Relaxed structures: Pm-3m ZrRu(100) on P-4m2 InGaAs2(100) [zincblende (110)]

9 cells of ZrRu(100) on 4 of InGaAs2(100), with [013] along [021]; the film is strained by +4.2% and −1.4% in the plane and −0.6% along its normal. The learned potential PET-MAD placed the film on the substrate, for up to three pairs of terminations. DFT then relaxed up to 6 Å on each side of the interface, with the rest of the substrate held and the rest of the film rigid, and the same atoms of each slab alone.

The interface (48 As, 24 Ga, 24 In, 36 Ru and 36 Zr atoms), relaxed in r2SCAN+rVV10:
168
Lattice="8.2574 5.929 0 -8.2574 5.929 0 0 0 50.4" pbc="T T F"
As -2.07 4.101 7.401
As 2.058 4.101 7.401
As -2.07 10.031 7.401
As 2.058 10.031 7.401
In -4.135 5.509 8.04
In -0.006 5.509 8.04
In 4.123 5.509 8.04
In -0.006 11.438 8.04
As 0 1.605 9.648
Ga -2.063 2.978 9.601
Ga 2.066 2.978 9.601
As -4.128 7.534 9.648
As 0 7.534 9.648
As 4.129 7.534 9.648
Ga -2.063 8.907 9.601
Ga 2.066 8.907 9.601
As -2.064 4.307 11.717
As 2.065 4.307 11.717
In -4.128 5.923 11.74
In 0.001 5.923 11.74
In 4.13 5.923 11.74
As -2.064 10.236 11.717
As 2.065 10.236 11.717
In 0.001 11.852 11.74
As 0 1.602 13.789
Ga -2.064 2.965 13.789
Ga 2.064 2.965 13.789
As -4.129 7.531 13.789
As 0 7.531 13.789
As 4.129 7.531 13.789
Ga -2.064 8.893 13.789
Ga 2.064 8.893 13.789
In 0 0 15.854
As -2.064 4.327 15.854
As 2.064 4.327 15.854
In -4.129 5.929 15.854
In 0 5.929 15.854
In 4.129 5.929 15.854
As -2.064 10.256 15.854
As 2.064 10.256 15.854
As 0 1.602 17.918
Ga -2.064 2.965 17.918
Ga 2.064 2.965 17.918
As -4.129 7.531 17.918
As 0 7.531 17.918
As 4.129 7.531 17.918
Ga -2.064 8.893 17.918
Ga 2.064 8.893 17.918
In 0 0 19.982
As -2.064 4.327 19.982
As 2.064 4.327 19.982
In -4.129 5.929 19.982
In 0 5.929 19.982
In 4.129 5.929 19.982
As -2.064 10.256 19.982
As 2.064 10.256 19.982
As 0 1.602 22.047
Ga -2.064 2.965 22.047
Ga 2.064 2.965 22.047
As -4.129 7.531 22.047
As 0 7.531 22.047
As 4.129 7.531 22.047
Ga -2.064 8.893 22.047
Ga 2.064 8.893 22.047
In 0 0 24.111
As -2.064 4.327 24.111
As 2.064 4.327 24.111
In -4.129 5.929 24.111
In 0 5.929 24.111
In 4.129 5.929 24.111
As -2.064 10.256 24.111
As 2.064 10.256 24.111
As -0.012 1.688 26.07
Ga 2.103 2.9 26.094
As 4.103 7.578 26.15
Ga -2.038 8.826 26.143
Ga -2.099 3.008 26.19
Ga 2.032 8.901 26.182
As -4.104 7.461 26.256
As 0.005 7.465 26.251
In 4.082 5.794 28.008
In 0.049 0.087 28.056
As 2.022 4.207 28.118
As -1.993 10.337 28.068
As 2.054 10.268 28.234
In -0.02 5.824 28.334
As -2.104 4.202 28.366
In -4.1 5.925 28.437
As 0.114 1.052 30.502
Ga 1.961 3.591 30.49
Ga 1.766 9.293 30.487
Ga -1.805 10.256 30.508
Ga -2.504 3.095 30.581
As 3.949 6.309 30.567
As 0.266 7.165 30.614
As -3.747 7.578 30.607
Ru -3.183 5.368 31.827
Ru 6.125 6.645 31.839
Ru -1.645 8.105 31.825
Ru -0.217 3.108 31.919
Ru 4.221 3.939 31.865
Ru 1.885 5.761 31.863
Ru -5.942 7.364 31.883
Ru 3.642 8.358 31.902
Ru 0.304 10.824 31.917
Zr -0.775 5.654 33.07
Zr -5.429 4.892 33.155
Zr 1.036 8.242 33.173
Zr -2.574 3.03 33.414
Zr 1.959 3.628 33.437
Zr -3.613 7.539 33.449
Zr -1.751 10.233 33.44
Zr 0.112 1.013 33.48
Zr 3.857 6.254 33.484
Ru -0.348 3.347 35.038
Ru -3.088 5.275 34.972
Ru 1.477 5.967 34.978
Ru -1.243 7.898 34.962
Ru 3.315 8.599 34.986
Ru 0.598 10.509 35.004
Ru 4.253 3.95 35.071
Ru 6.094 6.612 35.08
Ru -5.847 7.228 35.053
Zr -5.385 4.936 36.536
Zr -0.796 5.621 36.513
Zr 1.036 8.241 36.531
Zr 0.127 0.993 36.638
Zr -2.64 2.992 36.611
Zr 1.943 3.642 36.625
Zr 3.779 6.278 36.638
Zr -3.544 7.572 36.62
Zr -1.699 10.208 36.626
Ru -0.338 3.303 38.213
Ru 4.25 3.962 38.213
Ru -3.09 5.28 38.213
Ru 1.497 5.939 38.213
Ru 6.085 6.597 38.213
Ru -5.843 7.256 38.213
Ru -1.255 7.915 38.213
Ru 3.332 8.574 38.213
Ru 0.579 10.55 38.213
Zr 0.124 1.001 39.805
Zr -2.628 2.978 39.805
Zr 1.959 3.636 39.805
Zr -5.381 4.954 39.805
Zr -0.793 5.613 39.805
Zr 3.794 6.271 39.805
Zr -3.546 7.589 39.805
Zr 1.042 8.248 39.805
Zr -1.711 10.224 39.805
Ru -0.338 3.3 41.501
Ru 4.249 3.959 41.501
Ru -3.091 5.276 41.501
Ru 1.497 5.935 41.501
Ru 6.084 6.594 41.501
Ru -5.843 7.253 41.501
Ru -1.256 7.912 41.501
Ru 3.332 8.57 41.501
Ru 0.579 10.547 41.501
Zr 0.124 1.003 42.99
Zr -2.628 2.98 42.99
Zr 1.959 3.639 42.99
Zr -5.381 4.956 42.99
Zr -0.793 5.615 42.99
Zr 3.794 6.274 42.99
Zr -3.546 7.591 42.99
Zr 1.042 8.25 42.99
Zr -1.711 10.226 42.99

The strained slab of Pm-3m ZrRu(100) alone (36 Ru and 36 Zr atoms), relaxed in r2SCAN+rVV10:
72
Lattice="8.2574 5.929 0 -8.2574 5.929 0 0 0 24" pbc="T T F"
Ru -0.343 3.284 6.595
Ru 4.244 3.942 6.595
Ru -3.096 5.26 6.595
Ru 1.492 5.919 6.595
Ru 6.079 6.577 6.595
Ru -5.848 7.236 6.595
Ru -1.261 7.895 6.595
Ru 3.327 8.554 6.595
Ru 0.574 10.53 6.595
Zr 0.117 0.981 7.823
Zr -2.636 2.957 7.823
Zr 1.952 3.616 7.823
Zr -5.388 4.933 7.823
Zr -0.801 5.592 7.823
Zr 3.787 6.251 7.823
Zr -3.553 7.568 7.823
Zr 1.034 8.227 7.823
Zr -1.718 10.204 7.823
Ru -0.343 3.286 9.566
Ru 4.245 3.945 9.566
Ru -3.095 5.263 9.566
Ru 1.492 5.922 9.566
Ru 6.08 6.58 9.566
Ru -5.848 7.239 9.566
Ru -1.26 7.898 9.566
Ru 3.327 8.557 9.566
Ru 0.575 10.533 9.566
Zr 0.117 0.983 11.072
Zr -2.636 2.959 11.072
Zr 1.952 3.618 11.072
Zr -5.388 4.936 11.072
Zr -0.801 5.594 11.072
Zr 3.787 6.253 11.072
Zr -3.553 7.571 11.072
Zr 1.034 8.23 11.072
Zr -1.718 10.206 11.072
Ru -0.343 3.288 12.72
Ru 4.244 3.947 12.72
Ru -3.096 5.264 12.72
Ru 1.492 5.923 12.72
Ru 6.079 6.582 12.72
Ru -5.848 7.241 12.72
Ru -1.261 7.9 12.72
Ru 3.327 8.559 12.72
Ru 0.574 10.535 12.72
Zr 0.119 0.986 14.312
Zr -2.634 2.962 14.312
Zr 1.954 3.621 14.312
Zr -5.386 4.939 14.312
Zr -0.799 5.598 14.312
Zr 3.789 6.256 14.312
Zr -3.551 7.574 14.312
Zr 1.036 8.233 14.312
Zr -1.716 10.209 14.312
Ru -0.344 3.285 16.008
Ru 4.244 3.944 16.008
Ru -3.096 5.261 16.008
Ru 1.491 5.92 16.008
Ru 6.079 6.579 16.008
Ru -5.848 7.237 16.008
Ru -1.261 7.896 16.008
Ru 3.326 8.555 16.008
Ru 0.574 10.531 16.008
Zr 0.119 0.988 17.497
Zr -2.634 2.965 17.497
Zr 1.954 3.623 17.497
Zr -5.386 4.941 17.497
Zr -0.799 5.6 17.497
Zr 3.789 6.258 17.497
Zr -3.551 7.576 17.497
Zr 1.036 8.235 17.497
Zr -1.716 10.211 17.497

The interface (48 As, 24 Ga, 24 In, 36 Ru and 36 Zr atoms), relaxed in r2SCAN+rVV10:
168
Lattice="8.2574 5.929 0 -8.2574 5.929 0 0 0 50.4" pbc="T T F"
As -0.004 1.472 7.242
As -4.132 7.401 7.242
As -0.004 7.401 7.242
As 4.125 7.401 7.242
Ga -2.068 2.571 8.011
Ga 2.061 2.571 8.011
Ga -2.068 8.5 8.011
Ga 2.061 8.5 8.011
In 0.001 0.029 9.477
In -4.128 5.958 9.477
In 0.001 5.958 9.477
In 4.13 5.958 9.477
As -2.065 4.346 9.671
As 2.063 4.346 9.671
As -2.065 10.274 9.671
As 2.063 10.274 9.671
As 0.002 1.565 11.648
As -4.127 7.494 11.648
As 0.002 7.494 11.648
As 4.131 7.494 11.648
Ga -2.063 2.944 11.713
Ga 2.066 2.944 11.713
Ga -2.063 8.873 11.713
Ga 2.066 8.873 11.713
In 0 0 13.749
As -2.064 4.327 13.749
As 2.064 4.327 13.749
In -4.129 5.929 13.749
In 0 5.929 13.749
In 4.129 5.929 13.749
As -2.064 10.256 13.749
As 2.064 10.256 13.749
As 0 1.602 15.813
Ga -2.064 2.965 15.813
Ga 2.064 2.965 15.813
As -4.129 7.531 15.813
As 0 7.531 15.813
As 4.129 7.531 15.813
Ga -2.064 8.893 15.813
Ga 2.064 8.893 15.813
In 0 0 17.878
As -2.064 4.327 17.878
As 2.064 4.327 17.878
In -4.129 5.929 17.878
In 0 5.929 17.878
In 4.129 5.929 17.878
As -2.064 10.256 17.878
As 2.064 10.256 17.878
As 0 1.602 19.942
Ga -2.064 2.965 19.942
Ga 2.064 2.965 19.942
As -4.129 7.531 19.942
As 0 7.531 19.942
As 4.129 7.531 19.942
Ga -2.064 8.893 19.942
Ga 2.064 8.893 19.942
In 0 0 22.006
As -2.064 4.327 22.006
As 2.064 4.327 22.006
In -4.129 5.929 22.006
In 0 5.929 22.006
In 4.129 5.929 22.006
As -2.064 10.256 22.006
As 2.064 10.256 22.006
As 0 1.602 24.07
Ga -2.064 2.965 24.07
Ga 2.064 2.965 24.07
As -4.129 7.531 24.07
As 0 7.531 24.07
As 4.129 7.531 24.07
Ga -2.064 8.893 24.07
Ga 2.064 8.893 24.07
In -4.125 5.835 26.015
As -2.001 4.358 26.079
In 0.087 5.876 26.073
In 8.201 5.947 26.149
As 2.02 10.3 26.074
As 2.093 4.246 26.228
In 4.133 5.912 26.164
As -2.09 10.222 26.183
As 0.057 7.591 28.011
As -4.202 7.338 28.092
As 4.206 7.717 28.084
Ga 2.096 8.996 28.139
Ga -1.959 3.135 28.205
Ga -2.138 8.707 28.164
As -0.083 1.479 28.318
Ga 2.028 2.801 28.301
In -4.286 6.202 30.411
In 0.254 6.851 30.432
In 7.748 5.915 30.498
As -1.758 4.183 30.564
In 4.621 7.149 30.552
As 2.076 9.586 30.596
As -2.333 8.977 30.665
As 2.065 3.553 30.755
Ru 0.321 4.664 31.927
Ru -3.913 3.951 32.005
Ru -4.407 8.492 31.976
Ru -0.161 9.26 32.009
Ru -1.358 2.145 32.074
Ru 5.544 5.111 32.05
Ru -6.495 5.703 32.062
Ru -2.039 6.582 32.052
Ru 2.387 7.501 32.089
Zr 1.171 2.316 33.325
Zr 3.006 4.913 33.291
Zr 7.638 5.634 33.525
Zr -4.32 6.253 33.547
Zr 0.239 6.906 33.55
Zr 4.792 7.542 33.537
Zr -1.668 4.272 33.59
Zr -2.41 8.874 33.616
Zr 2.086 9.553 33.616
Ru 3.453 2.642 35.127
Ru 0.724 4.581 35.118
Ru -1.107 1.951 35.173
Ru -3.891 3.931 35.228
Ru 5.287 5.267 35.166
Ru -6.626 5.961 35.187
Ru -2.037 6.572 35.224
Ru 2.547 7.191 35.188
Ru -0.188 9.219 35.23
Zr 1.177 2.299 36.694
Zr 3.004 4.918 36.684
Zr -1.573 4.255 36.78
Zr 7.593 5.6 36.759
Zr -4.344 6.255 36.77
Zr 0.267 6.888 36.77
Zr 4.842 7.545 36.762
Zr -2.505 8.888 36.788
Zr 2.089 9.536 36.795
Ru -1.121 1.962 38.378
Ru 3.467 2.62 38.378
Ru -3.873 3.938 38.378
Ru 0.714 4.597 38.378
Ru 5.302 5.255 38.378
Ru -6.625 5.914 38.378
Ru -2.038 6.573 38.378
Ru 2.549 7.232 38.378
Ru -0.203 9.208 38.378
Zr 1.176 2.295 39.97
Zr -1.576 4.271 39.97
Zr 3.011 4.93 39.97
Zr 7.599 5.588 39.97
Zr -4.329 6.247 39.97
Zr 0.259 6.906 39.97
Zr 4.846 7.565 39.97
Zr -2.493 8.882 39.97
Zr 2.094 9.541 39.97
Ru -1.121 1.958 41.666
Ru 3.467 2.617 41.666
Ru -3.873 3.934 41.666
Ru 0.714 4.593 41.666
Ru 5.302 5.252 41.666
Ru -6.626 5.911 41.666
Ru -2.038 6.57 41.666
Ru 2.549 7.228 41.666
Ru -0.203 9.205 41.666
Zr 1.177 2.297 43.155
Zr -1.576 4.273 43.155
Zr 3.012 4.932 43.155
Zr 7.599 5.591 43.155
Zr -4.328 6.249 43.155
Zr 0.259 6.908 43.155
Zr 4.846 7.567 43.155
Zr -2.493 8.884 43.155
Zr 2.094 9.543 43.155

The interface (48 As, 24 Ga, 24 In, 36 Ru and 36 Zr atoms), relaxed in r2SCAN+rVV10:
168
Lattice="8.2574 5.929 0 -8.2574 5.929 0 0 0 50.4" pbc="T T F"
As -2.07 4.101 7.232
As 2.058 4.101 7.232
As -2.07 10.031 7.232
As 2.058 10.031 7.232
In -4.135 5.509 7.871
In -0.006 5.509 7.871
In 4.123 5.509 7.871
In -0.006 11.438 7.871
Ga -2.063 2.978 9.432
Ga 2.066 2.978 9.432
Ga -2.063 8.907 9.432
Ga 2.066 8.907 9.432
As 0 1.605 9.479
As -4.128 7.534 9.479
As 0 7.534 9.479
As 4.129 7.534 9.479
As -2.064 4.307 11.548
As 2.065 4.307 11.548
As -2.064 10.236 11.548
As 2.065 10.236 11.548
In -4.128 5.923 11.571
In 0.001 5.923 11.571
In 4.13 5.923 11.571
In 0.001 11.852 11.571
As 0 1.602 13.62
Ga -2.064 2.965 13.62
Ga 2.064 2.965 13.62
As -4.129 7.531 13.62
As 0 7.531 13.62
As 4.129 7.531 13.62
Ga -2.064 8.893 13.62
Ga 2.064 8.893 13.62
In 0 0 15.685
As -2.064 4.327 15.685
As 2.064 4.327 15.685
In -4.129 5.929 15.685
In 0 5.929 15.685
In 4.129 5.929 15.685
As -2.064 10.256 15.685
As 2.064 10.256 15.685
As 0 1.602 17.749
Ga -2.064 2.965 17.749
Ga 2.064 2.965 17.749
As -4.129 7.531 17.749
As 0 7.531 17.749
As 4.129 7.531 17.749
Ga -2.064 8.893 17.749
Ga 2.064 8.893 17.749
In 0 0 19.813
As -2.064 4.327 19.813
As 2.064 4.327 19.813
In -4.129 5.929 19.813
In 0 5.929 19.813
In 4.129 5.929 19.813
As -2.064 10.256 19.813
As 2.064 10.256 19.813
As 0 1.602 21.878
Ga -2.064 2.965 21.878
Ga 2.064 2.965 21.878
As -4.129 7.531 21.878
As 0 7.531 21.878
As 4.129 7.531 21.878
Ga -2.064 8.893 21.878
Ga 2.064 8.893 21.878
In 0 0 23.942
As -2.064 4.327 23.942
As 2.064 4.327 23.942
In -4.129 5.929 23.942
In 0 5.929 23.942
In 4.129 5.929 23.942
As -2.064 10.256 23.942
As 2.064 10.256 23.942
As -0.016 1.663 25.997
Ga -2.095 3.008 26.021
Ga 2.049 3.046 26.046
As 4.132 7.511 26.008
As -4.151 7.576 25.963
Ga 2.06 8.822 25.967
Ga -2.075 8.851 25.951
As -0.028 7.469 26.084
As -6.148 4.426 27.874
In -3.995 5.912 27.923
In -0.052 11.791 27.931
As -2.157 10.229 27.968
As 2.218 4.364 28.133
As -2.059 4.151 28.213
In 0.04 5.873 28.224
In 4.322 6.271 28.341
Ga -3.175 2.502 29.978
Ga -2.094 9.329 30.241
Ga 2.483 9.935 30.235
Ga 1.361 3.244 30.26
As 0.367 7.541 30.437
As -0.265 0.35 30.516
As -4.009 6.705 30.461
As 3.292 5.41 31.074
Zr -0.702 2.644 32.078
Zr -3.553 4.488 32.113
Zr 5.711 5.958 32.068
Zr -6.263 6.531 32.073
Zr -1.807 7.149 32.143
Zr 2.799 7.853 32.118
Zr 3.852 3.098 32.178
Zr 0.858 5.336 32.17
Zr 0.11 9.89 32.151
Ru -3.113 2.249 33.743
Ru -1.298 4.896 33.748
Ru -0.339 0.28 33.764
Ru 1.5 2.889 33.772
Ru -5.863 4.25 33.769
Ru 3.314 5.525 33.779
Ru -4.01 6.869 33.817
Ru 0.58 7.533 33.805
Ru -2.179 9.522 33.771
Zr -0.818 2.586 35.347
Zr 5.605 5.895 35.342
Zr 3.772 3.255 35.385
Zr -3.564 4.562 35.364
Zr 1.027 5.209 35.375
Zr -6.322 6.541 35.362
Zr -1.722 7.199 35.384
Zr 2.867 7.852 35.365
Zr 0.108 9.832 35.375
Ru -0.356 0.292 36.952
Ru -3.102 2.262 36.953
Ru 1.478 2.923 36.959
Ru -5.856 4.231 36.958
Ru -1.271 4.89 36.959
Ru 3.32 5.56 36.953
Ru -4.025 6.869 36.968
Ru 0.563 7.529 36.963
Ru -2.19 9.517 36.96
Zr -0.811 2.594 38.605
Zr 3.776 3.253 38.605
Zr -3.563 4.571 38.605
Zr 1.024 5.229 38.605
Zr 5.611 5.888 38.605
Zr -6.316 6.547 38.605
Zr -1.728 7.206 38.605
Zr 2.859 7.865 38.605
Zr 0.107 9.841 38.605
Ru -0.354 0.283 40.129
Ru -3.106 2.26 40.129
Ru 1.481 2.918 40.129
Ru -5.859 4.236 40.129
Ru -1.271 4.895 40.129
Ru 3.316 5.553 40.129
Ru -4.024 6.871 40.129
Ru 0.564 7.53 40.129
Ru -2.189 9.506 40.129
Zr -0.811 2.589 41.906
Zr 3.776 3.247 41.906
Zr -3.564 4.565 41.906
Zr 1.024 5.224 41.906
Zr 5.611 5.883 41.906
Zr -6.316 6.541 41.906
Zr -1.729 7.2 41.906
Zr 2.859 7.859 41.906
Zr 0.106 9.835 41.906
Ru -0.355 0.279 43.168
Ru -3.107 2.255 43.168
Ru 1.48 2.914 43.168
Ru -5.859 4.232 43.168
Ru -1.272 4.89 43.168
Ru 3.315 5.549 43.168
Ru -4.025 6.867 43.168
Ru 0.563 7.526 43.168
Ru -2.19 9.502 43.168

The strained slab of Pm-3m ZrRu(100) alone (36 Ru and 36 Zr atoms), relaxed in r2SCAN+rVV10:
72
Lattice="8.2574 5.929 0 -8.2574 5.929 0 0 0 24" pbc="T T F"
Zr -0.825 2.66 6.548
Zr 3.752 3.333 6.535
Zr -3.578 4.635 6.549
Zr 0.999 5.311 6.535
Zr 5.584 5.952 6.539
Zr -6.331 6.615 6.548
Zr -1.753 7.288 6.536
Zr 2.833 7.929 6.538
Zr 0.083 9.909 6.538
Ru -0.364 0.357 8.021
Ru -3.117 2.334 8.02
Ru 1.463 2.996 8.02
Ru -5.869 4.31 8.021
Ru -1.289 4.972 8.02
Ru 3.291 5.639 8.021
Ru -4.041 6.949 8.021
Ru 0.537 7.615 8.02
Ru -2.215 9.591 8.021
Zr -0.829 2.666 9.717
Zr 3.752 3.329 9.713
Zr -3.582 4.642 9.717
Zr 0.999 5.305 9.713
Zr 5.591 5.962 9.715
Zr -6.333 6.618 9.717
Zr -1.754 7.281 9.713
Zr 2.838 7.938 9.715
Zr 0.085 9.914 9.715
Ru -0.374 0.359 11.278
Ru -3.127 2.336 11.278
Ru 1.461 2.995 11.278
Ru -5.879 4.312 11.278
Ru -1.292 4.972 11.278
Ru 3.294 5.63 11.277
Ru -4.045 6.948 11.279
Ru 0.542 7.607 11.277
Ru -2.21 9.583 11.278
Zr -0.834 2.666 12.936
Zr 3.753 3.325 12.936
Zr -3.587 4.642 12.936
Zr 1.001 5.301 12.936
Zr 5.588 5.96 12.936
Zr -6.339 6.619 12.936
Zr -1.752 7.277 12.936
Zr 2.836 7.936 12.936
Zr 0.083 9.912 12.936
Ru -0.377 0.355 14.461
Ru -3.129 2.331 14.461
Ru 1.458 2.99 14.461
Ru -5.882 4.308 14.461
Ru -1.295 4.966 14.461
Ru 3.293 5.625 14.461
Ru -4.047 6.943 14.461
Ru 0.54 7.601 14.461
Ru -2.212 9.578 14.461
Zr -0.834 2.66 16.238
Zr 3.753 3.319 16.238
Zr -3.587 4.637 16.238
Zr 1 5.295 16.238
Zr 5.588 5.954 16.238
Zr -6.339 6.613 16.238
Zr -1.752 7.272 16.238
Zr 2.836 7.931 16.238
Zr 0.083 9.907 16.238
Ru -0.378 0.351 17.5
Ru -3.13 2.327 17.5
Ru 1.457 2.986 17.5
Ru -5.883 4.303 17.5
Ru -1.295 4.962 17.5
Ru 3.292 5.621 17.5
Ru -4.048 6.938 17.5
Ru 0.54 7.597 17.5
Ru -2.213 9.573 17.5
